Relaxed crystal structures

Y3Co13B2 (P6/mmm), relaxed in r2SCAN:
{"group": "P6/mmm", "cell": {"a": 5.006, "c": 10.612}, "sites": [["Y", "1a", 0, 0, 0], ["Y", "2e", 0, 0, 0.3199], ["Co", "3g", 0.5, 0, 0.5], ["Co", "4h", "1/3", "2/3", 0.3219], ["Co", "6i", 0.5, 0, 0.137], ["B", "2c", "1/3", "2/3", 0]]}

Co2B (I4/mcm), relaxed in r2SCAN:
{"group": "I4/mcm", "cell": {"a": 4.925, "c": 4.256}, "sites": [["Co", "8h", 0.1687, 0.6687, 0], ["B", "4a", 0, 0, 0.25]]}

Co2B (I4/mcm), relaxed in PBE:
{"group": "I4/mcm", "cell": {"a": 4.949, "c": 4.263}, "sites": [["Co", "8h", 0.1684, 0.6684, 0], ["B", "4a", 0, 0, 0.25]]}

Co4Be3B (Im-3m), relaxed in r2SCAN:
{"group": "Im-3m", "cell": {"a": 5.064}, "sites": [["B", "2a", 0, 0, 0], ["Be", "6b", 0, 0.5, 0.5], ["Co", "8c", 0.25, 0.25, 0.25]]}

Co4Be2AlB (I4/mmm), relaxed in r2SCAN:
{"group": "I4/mmm", "cell": {"a": 3.685, "c": 10.467}, "sites": [["B", "2a", 0, 0, 0], ["Al", "2b", 0, 0, 0.5], ["Be", "4e", 0, 0, 0.2498], ["Co", "8g", 0, 0.5, 0.1276]]}

Co3B (Pnma), relaxed in r2SCAN:
{"group": "Pnma", "cell": {"a": 5.11, "b": 6.571, "c": 4.403}, "sites": [["Co", "4c", 0.0228, 0.25, 0.8655], ["Co", "8d", 0.1838, 0.0594, 0.3493], ["B", "4c", 0.8801, 0.25, 0.4392]]}

Co5Be2B (I4/mmm), relaxed in r2SCAN:
{"group": "I4/mmm", "cell": {"a": 3.697, "c": 10.426}, "sites": [["B", "2a", 0, 0, 0], ["Co", "2b", 0, 0, 0.5], ["Be", "4e", 0, 0, 0.2499], ["Co", "8g", 0, 0.5, 0.1254]]}

Co4Be2SiB (I4/mmm), relaxed in r2SCAN:
{"group": "I4/mmm", "cell": {"a": 3.665, "c": 10.308}, "sites": [["B", "2a", 0, 0, 0], ["Si", "2b", 0, 0, 0.5], ["Be", "4e", 0, 0, 0.2481], ["Co", "8g", 0, 0.5, 0.1232]]}

LiCo4Be2B (I4/mmm), relaxed in r2SCAN:
{"group": "I4/mmm", "cell": {"a": 3.497, "c": 11.679}, "sites": [["B", "2a", 0, 0, 0], ["Li", "2b", 0, 0, 0.5], ["Be", "4e", 0, 0, 0.2532], ["Co", "8g", 0, 0.5, 0.123]]}

Co4Be3B (Im-3m), relaxed in PBE:
{"group": "Im-3m", "cell": {"a": 5.106}, "sites": [["B", "2a", 0, 0, 0], ["Be", "6b", 0, 0.5, 0.5], ["Co", "8c", 0.25, 0.25, 0.25]]}
